Relaxed structures from a DFT study of the bcc W(110) / C11b WSi2(110) junction

They can include metastable forms and reference structures, such as a clean host or a free molecule. Learned potentials proposed many of the starting structures, and made any amorphous part.

The stack (40 Si and 70 W atoms), relaxed in r2SCAN under constraints:
110
Lattice="4.4981 0 0 -0.0547 15.7733 0 0 0 34" pbc="T T F"
W 2.249 0 6.5
W -0.005 1.577 6.5
W 2.238 3.155 6.5
W -0.016 4.732 6.5
W 2.227 6.309 6.5
W -0.027 7.887 6.5
W 2.216 9.464 6.5
W -0.038 11.041 6.5
W 2.205 12.619 6.5
W -0.049 14.196 6.5
W 0 0 8.741
W 2.244 1.577 8.741
W -0.011 3.155 8.741
W 2.233 4.732 8.741
W -0.022 6.309 8.741
W 2.222 7.887 8.741
W -0.033 9.464 8.741
W 2.211 11.041 8.741
W -0.044 12.619 8.741
W 2.2 14.196 8.741
W 2.245 0.002 10.982
W 4.485 1.581 10.988
W 2.229 3.157 10.984
W 4.474 4.73 10.991
W 2.227 6.308 10.987
W -0.025 7.887 10.986
W 2.225 9.466 10.991
W -0.029 11.04 10.984
W 2.212 12.615 10.989
W -0.047 14.193 10.983
W 4.494 0 13.197
W 2.229 1.583 13.219
W 4.464 3.16 13.244
W 2.221 4.726 13.23
W -0.018 6.309 13.207
W 2.222 7.886 13.206
W -0.019 9.47 13.229
W 2.234 11.036 13.245
W -0.031 12.614 13.222
W 2.199 14.196 13.199
W 2.235 0.015 15.376
W 2.223 6.309 15.395
W -0.016 7.887 15.392
W -0.043 14.184 15.381
W 4.447 1.556 15.514
W 2.215 3.156 15.486
W 2.266 9.436 15.546
W -0.014 11.039 15.487
W 2.245 12.641 15.525
W 4.439 4.759 15.554
Si 3.409 0.519 17.738
Si 1.213 1.809 17.749
Si 3.367 5.779 17.74
Si 3.326 8.379 17.734
Si 3.304 13.633 17.75
Si 1.211 4.374 17.756
W 1.097 7.08 17.818
Si 0.988 9.781 17.751
Si 0.994 12.347 17.759
W 1.08 14.961 17.813
W 3.444 3.099 17.906
W 3.258 11.059 17.906
Si -0.017 6.428 20.044
Si 2.218 7.73 20.044
W 0.009 1.153 20.08
Si 2.258 2.479 20.071
Si 0.014 3.786 20.07
W 2.239 5.115 20.054
W 4.461 9.042 20.055
Si 2.189 10.37 20.07
Si 4.444 11.677 20.073
W 2.197 13.003 20.083
Si -0.044 14.312 20.055
Si 2.196 15.618 20.054
Si 3.383 0.508 22.327
Si 1.119 1.812 22.333
W 3.37 3.139 22.34
Si 1.124 4.456 22.331
Si 3.352 5.759 22.328
W 1.102 7.078 22.333
Si 3.349 8.398 22.328
Si 1.079 9.701 22.331
W 3.331 11.017 22.341
Si 1.085 12.344 22.335
Si 3.32 13.649 22.328
W 1.075 14.965 22.347
W -0.002 1.163 24.601
Si 2.252 2.485 24.601
Si 4.477 3.785 24.601
W 2.233 5.107 24.601
Si -0.011 6.428 24.601
Si 2.215 7.728 24.601
W -0.029 9.05 24.601
Si 2.225 10.371 24.601
Si 4.45 11.672 24.601
W 2.206 12.993 24.601
Si -0.038 14.315 24.601
Si 2.187 15.615 24.601
Si 3.383 0.513 26.872
Si 1.11 1.813 26.872
W 3.365 3.135 26.872
Si 1.121 4.456 26.872
Si 3.346 5.757 26.872
W 1.102 7.078 26.872
Si 3.356 8.4 26.872
Si 1.083 9.7 26.872
W 3.337 11.022 26.872
Si 1.093 12.343 26.872
Si 3.319 13.643 26.872
W 1.075 14.965 26.872

The stack (40 Si and 70 W atoms), relaxed in r2SCAN under constraints:
110
Lattice="4.4981 0 0 -0.0547 15.7733 0 0 0 34" pbc="T T F"
W 2.249 0 6.5
W -0.005 1.577 6.5
W 2.238 3.155 6.5
W -0.016 4.732 6.5
W 2.227 6.309 6.5
W -0.027 7.887 6.5
W 2.216 9.464 6.5
W -0.038 11.041 6.5
W 2.205 12.619 6.5
W -0.049 14.196 6.5
W 0 0 8.741
W 2.244 1.577 8.741
W -0.011 3.155 8.741
W 2.233 4.732 8.741
W -0.022 6.309 8.741
W 2.222 7.887 8.741
W -0.033 9.464 8.741
W 2.211 11.041 8.741
W -0.044 12.619 8.741
W 2.2 14.196 8.741
W 4.472 1.577 10.984
W 2.22 3.157 10.986
W 4.471 4.735 10.987
W 2.227 6.309 10.99
W -0.017 7.884 10.987
W 2.234 9.462 10.986
W -0.018 11.042 10.984
W 2.217 12.622 10.987
W -0.049 14.196 10.989
W 2.182 15.77 10.987
W 4.468 0.002 13.228
W 2.205 1.574 13.203
W 4.453 3.16 13.203
W 2.205 4.736 13.227
W -0.022 6.309 13.242
W 2.249 7.882 13.227
W 0.002 9.459 13.203
W 2.249 11.045 13.203
W -0.014 12.617 13.228
W 2.2 14.196 13.236
W 4.407 1.597 15.418
W 2.16 3.146 15.415
W 2.294 9.473 15.415
W 0.047 11.022 15.419
W 2.206 0.008 15.456
W 4.453 4.729 15.455
W 0.001 7.89 15.455
W 2.248 12.61 15.456
W 2.227 6.309 15.589
W -0.049 14.196 15.558
Si 1.244 1.688 17.68
Si 3.472 3.025 17.677
Si 0.983 9.595 17.677
Si 3.21 10.932 17.68
Si 3.413 5.61 17.781
Si 1.041 7.01 17.781
Si 3.274 13.559 17.796
Si 1.126 14.835 17.796
W 3.452 0.355 17.864
W 1.189 4.325 17.87
W 3.266 8.295 17.869
W 1.003 12.265 17.864
Si 0.009 3.682 20.047
Si 4.445 8.938 20.047
Si 0.022 1.055 20.052
W 2.264 2.365 20.061
Si 2.25 4.988 20.064
W -0.022 6.31 20.063
Si 2.205 7.632 20.064
W 2.191 10.255 20.061
Si 4.432 11.565 20.052
Si 2.185 12.873 20.066
W -0.049 14.197 20.088
Si 2.214 15.52 20.066
W 3.382 0.397 22.342
Si 1.136 1.715 22.32
Si 3.365 3.015 22.323
W 1.114 4.34 22.335
Si 3.363 5.656 22.332
Si 1.092 6.964 22.332
W 3.341 8.28 22.335
Si 1.09 9.605 22.323
Si 3.319 10.905 22.32
W 1.073 12.223 22.342
Si 3.329 13.543 22.331
Si 1.071 14.851 22.331
Si 4.485 1.045 24.598
W 2.241 2.367 24.598
Si -0.003 3.688 24.598
Si 2.222 4.989 24.598
W -0.022 6.31 24.598
Si 2.232 7.632 24.598
Si 4.457 8.932 24.598
W 2.214 10.253 24.598
Si -0.03 11.575 24.598
Si 2.195 12.875 24.598
W -0.049 14.197 24.598
Si 2.205 15.518 24.598
W 3.372 0.395 26.869
Si 1.128 1.717 26.869
Si 3.353 3.017 26.869
W 1.11 4.338 26.869
Si 3.364 5.66 26.869
Si 1.091 6.96 26.869
W 3.345 8.282 26.869
Si 1.101 9.603 26.869
Si 3.326 10.904 26.869
W 1.082 12.225 26.869
Si 3.336 13.547 26.869
Si 1.063 14.847 26.869

One of the parted halves (50 W atoms), relaxed in r2SCAN with the first 20 atoms held:
50
Lattice="4.4981 0 0 -0.0547 15.7733 0 0 0 34" pbc="T T F"
W 2.249 0 6.5
W -0.005 1.577 6.5
W 2.238 3.155 6.5
W -0.016 4.732 6.5
W 2.227 6.309 6.5
W -0.027 7.887 6.5
W 2.216 9.464 6.5
W -0.038 11.041 6.5
W 2.205 12.619 6.5
W -0.049 14.196 6.5
W 0 0 8.741
W 2.244 1.577 8.741
W -0.011 3.155 8.741
W 2.233 4.732 8.741
W -0.022 6.309 8.741
W 2.222 7.887 8.741
W -0.033 9.464 8.741
W 2.211 11.041 8.741
W -0.044 12.619 8.741
W 2.2 14.196 8.741
W 2.249 0 10.985
W -0.005 1.577 10.985
W 2.239 3.154 10.985
W -0.016 4.732 10.985
W 2.228 6.309 10.985
W -0.027 7.887 10.985
W 2.217 9.464 10.985
W -0.038 11.041 10.985
W 2.206 12.619 10.985
W -0.049 14.196 10.985
W 0.001 0 13.231
W 2.244 1.577 13.231
W -0.01 3.155 13.231
W 2.233 4.732 13.232
W -0.021 6.309 13.232
W 2.223 7.886 13.231
W -0.032 9.464 13.231
W 2.212 11.041 13.231
W -0.043 12.618 13.231
W 2.201 14.196 13.231
W 2.25 -0.001 15.397
W -0.005 1.576 15.397
W 2.239 3.153 15.397
W -0.016 4.731 15.397
W 2.228 6.309 15.396
W -0.026 7.887 15.396
W 2.218 9.464 15.397
W -0.037 11.042 15.397
W 2.207 12.619 15.397
W -0.048 14.197 15.397

One of the parted halves (40 Si and 20 W atoms), relaxed in r2SCAN with the first 24 atoms held:
60
Lattice="4.4981 0 0 -0.0547 15.7733 0 0 0 34" pbc="T T F"
Si 4.485 1.045 24.598
W 2.241 2.367 24.598
Si -0.003 3.688 24.598
Si 2.222 4.989 24.598
W -0.022 6.31 24.598
Si 2.232 7.632 24.598
Si 4.457 8.932 24.598
W 2.214 10.253 24.598
Si -0.03 11.575 24.598
Si 2.195 12.875 24.598
W -0.049 14.197 24.598
Si 2.205 15.518 24.598
W 3.372 0.395 26.869
Si 1.128 1.717 26.869
Si 3.353 3.017 26.869
W 1.11 4.338 26.869
Si 3.364 5.66 26.869
Si 1.091 6.96 26.869
W 3.345 8.282 26.869
Si 1.101 9.603 26.869
Si 3.326 10.904 26.869
W 1.082 12.225 26.869
Si 3.336 13.547 26.869
Si 1.063 14.847 26.869
Si 1.148 1.738 17.753
Si 3.328 2.996 17.754
Si 3.383 5.682 17.753
Si 1.065 6.939 17.753
Si 1.12 9.625 17.753
Si 3.3 10.883 17.753
Si 3.355 13.568 17.754
Si 1.038 14.826 17.754
W 3.369 0.396 17.909
W 1.106 4.339 17.909
W 3.341 8.283 17.908
W 1.078 12.226 17.908
Si 4.484 1.047 20.039
Si -0.008 3.688 20.039
Si 2.221 4.991 20.039
Si 2.227 7.632 20.039
Si 4.457 8.935 20.039
Si -0.035 11.575 20.039
Si 2.194 12.877 20.039
Si 2.2 15.518 20.039
W 2.238 2.367 20.092
W 4.473 6.312 20.092
W 2.211 10.255 20.092
W 4.446 14.197 20.093
W 3.371 0.396 22.343
Si 1.119 1.712 22.326
Si 3.359 3.022 22.326
W 1.108 4.339 22.343
Si 3.355 5.655 22.326
Si 1.097 6.966 22.326
W 3.344 8.283 22.343
Si 1.092 9.599 22.326
Si 3.332 10.909 22.326
W 1.081 12.226 22.343
Si 3.327 13.542 22.327
Si 1.069 14.852 22.326
